Relaxed structures from a DFT study of Ni on Ru's site at the prismatic ⟨a⟩ edge dislocation in Ru (P63/mmc)

They can include metastable forms and reference structures, such as a clean host or a free molecule. Learned potentials proposed many of the starting structures, and made any amorphous part.

The defect in the dipole's cell (NiRu647), relaxed in PBEsol with the first 420 atoms held:
648
Lattice="36.5623 0 0 1.2785 27.9945 0 0 0 8.4954" pbc="T T T"
Ru 24.765 1.202 0.001
Ru 27.54 1.221 0.001
Ru 21.99 1.262 0.001
Ru 30.333 1.317 0.001
Ru 19.19 1.385 0.001
Ru 33.139 1.44 0.001
Ru 16.396 1.511 0.001
Ru 13.59 1.647 0.001
Ru 35.95 1.571 0.001
Ru 2.203 1.706 0.001
Ru 5.069 1.844 0.001
Ru 10.767 1.772 0.001
Ru 7.897 1.909 0.001
Ru 26.142 3.534 0.001
Ru 20.654 3.629 0.001
Ru 23.401 3.554 0.001
Ru 28.887 3.576 0.001
Ru 17.89 3.741 0.001
Ru 31.65 3.666 0.001
Ru 34.426 3.784 0.001
Ru 0.657 3.914 0.001
Ru 15.121 3.865 0.001
Ru 12.313 3.998 0.001
Ru 3.474 4.056 0.001
Ru 9.509 4.143 0.001
Ru 6.395 4.243 0.001
Ru 22.066 5.915 0.001
Ru 24.777 5.869 0.001
Ru 27.488 5.876 0.001
Ru 30.207 5.932 0.001
Ru 19.352 6 0.001
Ru 32.933 6.026 0.001
Ru 16.627 6.112 0.001
Ru 35.669 6.143 0.001
Ru 13.882 6.231 0.001
Ru 1.887 6.271 0.001
Ru 4.671 6.44 0
Ru 8.126 6.424 0.002
Ru 11.076 6.373 0.001
Ru 20.774 8.295 0.001
Ru 18.115 8.397 0.001
Ru 34.137 8.417 0.001
Ru 15.479 8.521 0.001
Ru 36.764 8.554 0.001
Ru 2.775 8.739 0.001
Ru 12.884 8.674 0.001
Ru 5.314 8.927 0
Ru 10.343 8.872 0.001
Ru 7.816 8.973 0
Ru 16.89 10.828 0.001
Ru 1.378 11.002 0.001
Ru 14.286 10.968 0.001
Ru 11.699 11.111 0
Ru 3.963 11.15 0
Ru 9.12 11.232 0
Ru 6.54 11.268 0
Ru 15.657 13.281 0.001
Ru 2.6 13.446 0.001
Ru 13.059 13.422 0.001
Ru 10.453 13.534 0
Ru 5.211 13.555 0
Ru 7.834 13.588 0
Ru 14.404 15.726 0.001
Ru 3.868 15.844 0.001
Ru 11.784 15.834 0.001
Ru 6.508 15.903 0
Ru 9.151 15.898 0
Ru 15.769 18.034 0.001
Ru 2.503 18.141 0.001
Ru 13.133 18.141 0.001
Ru 5.159 18.216 0.001
Ru 7.822 18.243 0
Ru 10.483 18.217 0.001
Ru 17.189 20.329 0.001
Ru 1.092 20.422 0.001
Ru 14.523 20.439 0.001
Ru 3.776 20.514 0.001
Ru 11.845 20.524 0.001
Ru 6.469 20.566 0.001
Ru 9.158 20.57 0.001
Ru 15.982 22.708 0.001
Ru 2.343 22.786 0.001
Ru 13.249 22.813 0.001
Ru 5.077 22.868 0.001
Ru 7.804 22.904 0.001
Ru 10.526 22.884 0.001
Ru 20.261 24.809 0.001
Ru 17.467 24.945 0.001
Ru 34.643 24.894 0.001
Ru 37.432 25.022 0.001
Ru 3.651 25.136 0.001
Ru 14.694 25.067 0.001
Ru 6.417 25.216 0.001
Ru 9.171 25.229 0.001
Ru 11.925 25.176 0.001
Ru 21.782 27.03 0.001
Ru 33.114 27.098 0.001
Ru 18.981 27.157 0.001
Ru 35.924 27.229 0.001
Ru 16.175 27.292 0.001
Ru 2.173 27.36 0.001
Ru 13.38 27.418 0.001
Ru 4.981 27.483 0.001
Ru 10.567 27.534 0.001
Ru 7.786 27.562 0.001
Ru 26.152 0.435 2.125
Ru 23.372 0.461 2.125
Ru 28.958 0.516 2.125
Ru 20.559 0.578 2.125
Ru 31.766 0.639 2.125
Ru 17.763 0.703 2.125
Ru 14.957 0.839 2.125
Ru 34.579 0.771 2.125
Ru 0.827 0.902 2.125
Ru 3.659 1.037 2.125
Ru 12.157 0.965 2.125
Ru 6.496 1.134 2.125
Ru 9.307 1.102 2.125
Ru 22.014 2.82 2.125
Ru 24.768 2.768 2.125
Ru 27.522 2.782 2.125
Ru 19.245 2.928 2.125
Ru 30.288 2.863 2.125
Ru 16.472 3.05 2.125
Ru 33.07 2.978 2.125
Ru 35.86 3.106 2.125
Ru 2.108 3.243 2.125
Ru 13.678 3.187 2.125
Ru 10.872 3.315 2.124
Ru 4.968 3.399 2.125
Ru 7.934 3.515 2.124
Ru 23.413 5.112 2.125
Ru 26.134 5.093 2.125
Ru 28.861 5.13 2.125
Ru 20.689 5.183 2.125
Ru 31.595 5.213 2.125
Ru 17.957 5.288 2.125
Ru 34.339 5.323 2.125
Ru 0.541 5.446 2.125
Ru 15.217 5.404 2.125
Ru 12.43 5.527 2.125
Ru 3.346 5.568 2.125
Ru 6.318 5.638 2.125
Ru 9.603 5.611 2.124
Ru 22.092 7.472 2.125
Ru 19.414 7.556 2.125
Ru 16.748 7.666 2.125
Ru 35.508 7.695 2.125
Ru 1.57 7.84 2.125
Ru 14.112 7.795 2.125
Ru 4.108 8.04 2.125
Ru 6.596 8.019 2.122
Ru 11.534 7.96 2.124
Ru 9.025 8.075 2.125
Ru 18.169 9.961 2.125
Ru 15.552 10.085 2.125
Ru 36.681 10.11 2.125
Ru 12.957 10.219 2.124
Ru 2.706 10.267 2.124
Ru 5.28 10.43 2.124
Ru 10.38 10.374 2.124
Ru 7.823 10.495 2.124
Ru 16.926 12.399 2.125
Ru 14.328 12.541 2.125
Ru 1.331 12.571 2.125
Ru 3.927 12.704 2.124
Ru 11.735 12.678 2.124
Ru 6.529 12.803 2.124
Ru 9.135 12.777 2.124
Ru 15.679 14.852 2.125
Ru 2.579 14.997 2.124
Ru 13.073 14.981 2.124
Ru 5.198 15.096 2.124
Ru 7.83 15.126 2.124
Ru 10.457 15.081 2.124
Ru 14.427 17.294 2.125
Ru 3.847 17.399 2.124
Ru 11.796 17.395 2.124
Ru 6.497 17.454 2.124
Ru 9.149 17.451 2.124
Ru 15.822 19.598 2.125
Ru 2.46 19.695 2.125
Ru 13.163 19.7 2.124
Ru 5.136 19.769 2.124
Ru 7.815 19.795 2.124
Ru 10.493 19.772 2.124
Ru 17.312 21.883 2.125
Ru 1.005 21.973 2.125
Ru 14.585 21.995 2.125
Ru 3.73 22.066 2.125
Ru 6.45 22.121 2.124
Ru 9.16 22.127 2.124
Ru 11.872 22.081 2.124
Ru 18.818 24.131 2.125
Ru 36.076 24.216 2.125
Ru 2.289 24.333 2.125
Ru 16.049 24.255 2.125
Ru 5.052 24.422 2.124
Ru 10.537 24.442 2.125
Ru 13.284 24.367 2.125
Ru 7.796 24.463 2.124
Ru 20.35 26.348 2.125
Ru 34.553 26.429 2.125
Ru 17.544 26.485 2.125
Ru 14.748 26.611 2.125
Ru 37.363 26.559 2.125
Ru 3.606 26.682 2.125
Ru 11.949 26.733 2.125
Ru 6.4 26.777 2.125
Ru 9.174 26.795 2.124
Ru 24.765 1.202 4.249
Ru 27.54 1.221 4.249
Ru 21.99 1.262 4.249
Ru 30.333 1.317 4.249
Ru 19.19 1.385 4.249
Ru 33.139 1.44 4.249
Ru 16.396 1.511 4.249
Ru 13.59 1.647 4.249
Ru 35.95 1.571 4.249
Ru 2.203 1.706 4.249
Ru 5.069 1.844 4.248
Ru 10.767 1.772 4.249
Ru 7.897 1.909 4.248
Ru 26.142 3.534 4.249
Ru 20.654 3.629 4.249
Ru 23.401 3.554 4.249
Ru 28.887 3.576 4.249
Ru 17.89 3.741 4.249
Ru 31.65 3.666 4.249
Ru 34.426 3.784 4.249
Ru 0.657 3.914 4.249
Ru 15.121 3.864 4.249
Ru 12.313 3.998 4.249
Ru 3.474 4.056 4.248
Ru 9.509 4.143 4.249
Ru 6.395 4.243 4.249
Ru 22.066 5.915 4.249
Ru 24.777 5.869 4.249
Ru 27.488 5.876 4.249
Ru 30.207 5.932 4.249
Ru 19.352 6 4.249
Ru 32.933 6.026 4.249
Ru 16.627 6.112 4.249
Ru 35.669 6.143 4.249
Ru 13.882 6.231 4.248
Ru 1.887 6.271 4.248
Ru 4.671 6.439 4.248
Ru 8.126 6.424 4.25
Ru 11.076 6.373 4.249
Ru 20.774 8.295 4.249
Ru 18.115 8.397 4.249
Ru 34.137 8.417 4.249
Ru 15.479 8.521 4.249
Ru 36.764 8.554 4.249
Ru 2.775 8.739 4.248
Ru 12.884 8.674 4.248
Ru 5.314 8.927 4.248
Ru 10.343 8.872 4.249
Ru 7.816 8.973 4.247
Ru 16.89 10.828 4.249
Ru 1.378 11.002 4.248
Ru 14.286 10.968 4.249
Ru 11.699 11.111 4.248
Ru 3.963 11.15 4.248
Ru 9.12 11.232 4.248
Ru 6.54 11.268 4.248
Ru 15.657 13.281 4.249
Ru 2.6 13.446 4.248
Ru 13.059 13.422 4.248
Ru 10.453 13.534 4.248
Ru 5.211 13.555 4.248
Ru 7.834 13.588 4.248
Ru 14.404 15.726 4.248
Ru 3.868 15.844 4.248
Ru 11.784 15.834 4.248
Ru 6.508 15.903 4.248
Ru 9.151 15.898 4.248
Ru 15.769 18.034 4.249
Ru 2.503 18.141 4.248
Ru 13.133 18.141 4.248
Ru 5.159 18.216 4.248
Ru 7.822 18.243 4.248
Ru 10.483 18.217 4.248
Ru 17.189 20.329 4.249
Ru 1.092 20.422 4.249
Ru 14.523 20.439 4.248
Ru 3.776 20.514 4.248
Ru 11.845 20.524 4.248
Ru 6.469 20.566 4.248
Ru 9.158 20.57 4.248
Ru 15.982 22.708 4.249
Ru 2.343 22.786 4.249
Ru 13.249 22.813 4.248
Ru 5.077 22.868 4.248
Ru 7.804 22.904 4.248
Ru 10.526 22.884 4.248
Ru 20.261 24.809 4.249
Ru 17.467 24.945 4.249
Ru 34.643 24.894 4.249
Ru 37.432 25.022 4.249
Ru 3.651 25.136 4.249
Ru 14.694 25.067 4.249
Ru 6.417 25.216 4.248
Ru 9.171 25.229 4.248
Ru 11.925 25.176 4.248
Ru 21.782 27.03 4.249
Ru 33.114 27.098 4.249
Ru 18.981 27.157 4.249
Ru 35.924 27.229 4.249
Ru 16.175 27.292 4.249
Ru 2.173 27.36 4.249
Ru 13.38 27.418 4.249
Ru 4.981 27.483 4.249
Ru 10.567 27.534 4.248
Ru 7.786 27.562 4.248
Ru 26.152 0.435 6.373
Ru 23.372 0.461 6.373
Ru 28.958 0.516 6.373
Ru 20.559 0.578 6.373
Ru 31.766 0.639 6.373
Ru 17.763 0.703 6.373
Ru 14.957 0.839 6.372
Ru 34.579 0.771 6.373
Ru 0.827 0.902 6.372
Ru 3.659 1.037 6.372
Ru 12.157 0.965 6.373
Ru 6.496 1.134 6.372
Ru 9.307 1.102 6.372
Ru 22.014 2.82 6.373
Ru 24.768 2.768 6.373
Ru 27.522 2.782 6.373
Ru 19.245 2.928 6.373
Ru 30.288 2.863 6.373
Ru 16.472 3.05 6.373
Ru 33.07 2.978 6.373
Ru 35.86 3.106 6.372
Ru 2.108 3.243 6.372
Ru 13.678 3.187 6.373
Ru 10.872 3.315 6.372
Ru 4.968 3.399 6.372
Ru 7.934 3.515 6.372
Ru 23.413 5.112 6.373
Ru 26.134 5.093 6.373
Ru 28.861 5.13 6.373
Ru 20.689 5.183 6.373
Ru 31.595 5.213 6.373
Ru 17.957 5.288 6.373
Ru 34.339 5.323 6.372
Ru 0.541 5.446 6.372
Ru 15.217 5.404 6.373
Ru 12.43 5.527 6.373
Ru 3.346 5.568 6.373
Ru 6.318 5.638 6.373
Ru 9.602 5.611 6.372
Ru 22.092 7.472 6.373
Ru 19.414 7.556 6.373
Ru 16.748 7.666 6.373
Ru 35.508 7.695 6.373
Ru 1.57 7.84 6.373
Ru 14.112 7.795 6.372
Ru 4.108 8.04 6.372
Ru 6.596 8.019 6.37
Ru 11.534 7.96 6.372
Ru 9.025 8.075 6.372
Ru 18.169 9.961 6.373
Ru 15.552 10.085 6.372
Ru 36.681 10.11 6.372
Ru 12.957 10.219 6.372
Ru 2.706 10.267 6.372
Ru 5.28 10.43 6.371
Ru 10.38 10.374 6.372
Ru 7.823 10.495 6.371
Ru 16.926 12.399 6.372
Ru 14.328 12.541 6.372
Ru 1.331 12.571 6.372
Ru 3.927 12.704 6.372
Ru 11.735 12.678 6.372
Ru 6.529 12.803 6.371
Ru 9.135 12.777 6.371
Ru 15.679 14.852 6.372
Ru 2.579 14.997 6.372
Ru 13.073 14.981 6.372
Ru 5.198 15.096 6.371
Ru 7.83 15.126 6.372
Ru 10.457 15.081 6.371
Ru 14.427 17.294 6.372
Ru 3.847 17.399 6.372
Ru 11.796 17.395 6.372
Ru 6.497 17.454 6.372
Ru 9.149 17.451 6.372
Ru 15.822 19.598 6.372
Ru 2.46 19.695 6.372
Ru 13.163 19.7 6.372
Ru 5.136 19.769 6.372
Ru 7.815 19.795 6.372
Ru 10.493 19.772 6.372
Ru 17.312 21.883 6.372
Ru 1.005 21.973 6.372
Ru 14.585 21.995 6.372
Ru 3.73 22.066 6.372
Ru 6.45 22.121 6.372
Ru 9.16 22.127 6.372
Ru 11.872 22.081 6.372
Ru 18.818 24.131 6.372
Ru 36.076 24.216 6.373
Ru 2.289 24.333 6.372
Ru 16.049 24.255 6.372
Ru 5.052 24.422 6.372
Ru 10.537 24.442 6.372
Ru 13.284 24.367 6.372
Ru 7.796 24.463 6.372
Ru 20.35 26.348 6.372
Ru 34.553 26.429 6.373
Ru 17.544 26.485 6.372
Ru 14.748 26.611 6.372
Ru 37.363 26.559 6.372
Ru 3.606 26.682 6.372
Ru 11.949 26.733 6.372
Ru 6.4 26.777 6.372
Ru 9.174 26.795 6.372
Ru 23.445 8.225 0.002
Ru 26.122 8.203 0.001
Ru 28.802 8.23 0.002
Ru 31.476 8.305 0.001
Ru 24.788 10.55 0.003
Ru 27.44 10.542 0.001
Ru 22.143 10.602 0.002
Ru 30.089 10.604 0.003
Ru 19.51 10.703 0.002
Ru 32.725 10.705 0.002
Ru 35.343 10.843 0.001
Ru 23.48 12.918 0.001
Ru 26.108 12.872 0.002
Ru 28.737 12.903 0.003
Ru 20.865 13.017 0.002
Ru 31.356 13.004 0.001
Ru 18.258 13.144 0.002
Ru 33.963 13.141 0.002
Ru 36.562 13.297 0.001
Ru 27.408 15.211 0.003
Ru 22.206 15.32 0
Ru 30.007 15.294 0
Ru 32.602 15.429 0.001
Ru 19.612 15.455 0.002
Ru 17.012 15.596 0.001
Ru 35.198 15.591 0.002
Ru 1.245 15.732 0.001
Ru 26.133 17.49 0
Ru 23.568 17.623 0.005
Ru 28.642 17.559 0
Ru 31.225 17.73 0.005
Ru 20.989 17.775 0.004
Ru 18.389 17.911 0.002
Ru 33.811 17.887 0.004
Ru 36.428 18.025 0.001
Ru 24.921 19.915 0.018
Ru 22.411 20.038 0
Ru 29.827 19.955 0.008
Ru 19.829 20.199 0.002
Ru 32.365 20.159 0
Ru 34.99 20.303 0.002
Ru 24.328 22.379 0.004
Ru 27.616 22.353 0.006
Ru 30.591 22.426 0.003
Ru 21.506 22.468 0.001
Ru 18.721 22.59 0.001
Ru 33.398 22.553 0.001
Ru 36.161 22.676 0.002
Ru 26.003 24.478 0.001
Ru 28.967 24.594 0.002
Ru 23.066 24.681 0.001
Ru 31.831 24.754 0.001
Ru 24.632 26.893 0.001
Ru 27.443 26.861 0.001
Ru 30.279 26.959 0.002
Ru 24.78 7.428 2.125
Ru 27.469 7.433 2.125
Ru 30.161 7.485 2.125
Ru 32.845 7.578 2.125
Ru 23.453 9.779 2.125
Ru 26.116 9.756 2.125
Ru 28.777 9.783 2.125
Ru 20.804 9.856 2.125
Ru 31.433 9.858 2.125
Ru 34.068 9.976 2.125
Ru 24.793 12.114 2.125
Ru 27.429 12.092 2.126
Ru 22.156 12.164 2.125
Ru 30.061 12.171 2.125
Ru 19.535 12.271 2.125
Ru 32.688 12.267 2.125
Ru 35.297 12.41 2.125
Ru 26.108 14.414 2.126
Ru 23.487 14.467 2.125
Ru 28.717 14.453 2.126
Ru 20.882 14.577 2.126
Ru 31.332 14.556 2.126
Ru 18.283 14.715 2.125
Ru 33.933 14.705 2.125
Ru 36.532 14.86 2.125
Ni 27.399 16.712 2.127
Ru 24.853 16.764 2.126
Ru 29.942 16.846 2.126
Ru 22.263 16.883 2.125
Ru 19.657 17.029 2.125
Ru 32.537 16.993 2.126
Ru 17.051 17.167 2.125
Ru 35.153 17.157 2.125
Ru 1.209 17.294 2.125
Ru 26.164 19.008 2.126
Ru 23.611 19.128 2.125
Ru 28.598 19.063 2.126
Ru 21.066 19.325 2.125
Ru 31.153 19.261 2.125
Ru 33.727 19.446 2.125
Ru 18.463 19.473 2.125
Ru 36.36 19.582 2.125
Ru 25.775 21.55 2.123
Ru 29.282 21.541 2.126
Ru 22.855 21.623 2.125
Ru 32.055 21.726 2.125
Ru 20.054 21.764 2.125
Ru 34.831 21.855 2.125
Ru 27.535 23.748 2.124
Ru 24.429 23.858 2.124
Ru 30.465 23.944 2.125
Ru 21.626 23.998 2.125
Ru 33.282 24.085 2.125
Ru 26.043 26.084 2.125
Ru 23.172 26.222 2.125
Ru 28.868 26.15 2.125
Ru 31.736 26.291 2.125
Ru 23.445 8.225 4.249
Ru 26.122 8.203 4.249
Ru 28.802 8.229 4.249
Ru 31.476 8.305 4.249
Ru 24.788 10.55 4.248
Ru 27.44 10.542 4.249
Ru 22.143 10.602 4.248
Ru 30.089 10.604 4.248
Ru 19.51 10.703 4.249
Ru 32.725 10.705 4.249
Ru 35.343 10.843 4.249
Ru 26.108 12.872 4.249
Ru 28.737 12.903 4.248
Ru 20.865 13.017 4.249
Ru 18.258 13.144 4.249
Ru 33.963 13.141 4.249
Ru 36.562 13.297 4.248
Ru 27.407 15.21 4.249
Ru 19.612 15.456 4.249
Ru 17.012 15.596 4.249
Ru 35.198 15.591 4.248
Ru 1.245 15.732 4.248
Ru 23.567 17.623 4.246
Ru 31.225 17.731 4.247
Ru 20.989 17.775 4.247
Ru 18.389 17.91 4.249
Ru 33.811 17.887 4.247
Ru 36.428 18.025 4.248
Ru 24.921 19.915 4.231
Ru 29.827 19.955 4.242
Ru 19.829 20.199 4.248
Ru 32.365 20.159 4.25
Ru 34.99 20.302 4.248
Ru 24.328 22.378 4.247
Ru 27.616 22.353 4.242
Ru 30.591 22.426 4.247
Ru 21.506 22.468 4.249
Ru 18.721 22.59 4.249
Ru 33.398 22.553 4.249
Ru 36.161 22.676 4.249
Ru 28.967 24.594 4.248
Ru 23.066 24.681 4.25
Ru 31.832 24.754 4.25
Ru 24.632 26.893 4.249
Ru 27.443 26.861 4.249
Ru 30.279 26.959 4.249
Ru 23.48 12.918 4.25
Ru 31.356 13.004 4.25
Ru 24.806 15.22 4.253
Ru 22.206 15.32 4.25
Ru 30.007 15.294 4.252
Ru 32.602 15.428 4.25
Ru 26.134 17.491 4.253
Ru 28.642 17.558 4.252
Ru 22.411 20.038 4.25
Ru 27.346 19.979 4.304
Ru 26.003 24.478 4.25
Ru 24.78 7.427 6.373
Ru 27.469 7.432 6.373
Ru 30.161 7.485 6.373
Ru 32.845 7.577 6.373
Ru 23.454 9.78 6.373
Ru 26.114 9.755 6.373
Ru 28.779 9.782 6.373
Ru 20.804 9.855 6.373
Ru 31.433 9.858 6.373
Ru 34.069 9.974 6.373
Ru 24.787 12.101 6.373
Ru 27.43 12.094 6.373
Ru 22.153 12.163 6.373
Ru 30.068 12.156 6.373
Ru 19.534 12.27 6.373
Ru 32.69 12.267 6.373
Ru 35.298 12.409 6.373
Ru 26.108 14.409 6.374
Ru 28.723 14.442 6.373
Ru 23.486 14.463 6.373
Ru 20.879 14.575 6.373
Ru 31.334 14.553 6.373
Ru 18.281 14.715 6.373
Ru 33.936 14.703 6.373
Ru 36.533 14.859 6.373
Ru 27.4 16.724 6.374
Ru 24.822 16.768 6.373
Ru 29.972 16.849 6.374
Ru 22.245 16.887 6.373
Ru 19.655 17.029 6.373
Ru 32.556 16.996 6.373
Ru 17.05 17.167 6.373
Ru 35.154 17.158 6.373
Ru 1.21 17.294 6.372
Ru 26.116 19.009 6.374
Ru 23.599 19.128 6.373
Ru 28.631 19.054 6.373
Ru 21.058 19.321 6.373
Ru 31.163 19.259 6.373
Ru 33.734 19.443 6.373
Ru 18.461 19.474 6.373
Ru 36.361 19.582 6.373
Ru 29.272 21.547 6.373
Ru 22.86 21.624 6.372
Ru 25.793 21.557 6.371
Ru 32.051 21.728 6.373
Ru 20.055 21.763 6.373
Ru 34.831 21.855 6.373
Ru 27.539 23.745 6.372
Ru 24.429 23.851 6.372
Ru 30.462 23.939 6.373
Ru 21.626 23.997 6.372
Ru 33.282 24.085 6.373
Ru 26.043 26.084 6.373
Ru 28.869 26.15 6.373
Ru 23.172 26.223 6.373
Ru 31.735 26.291 6.373
Ru 27.346 19.979 8.446
Ru 24.806 15.22 8.494
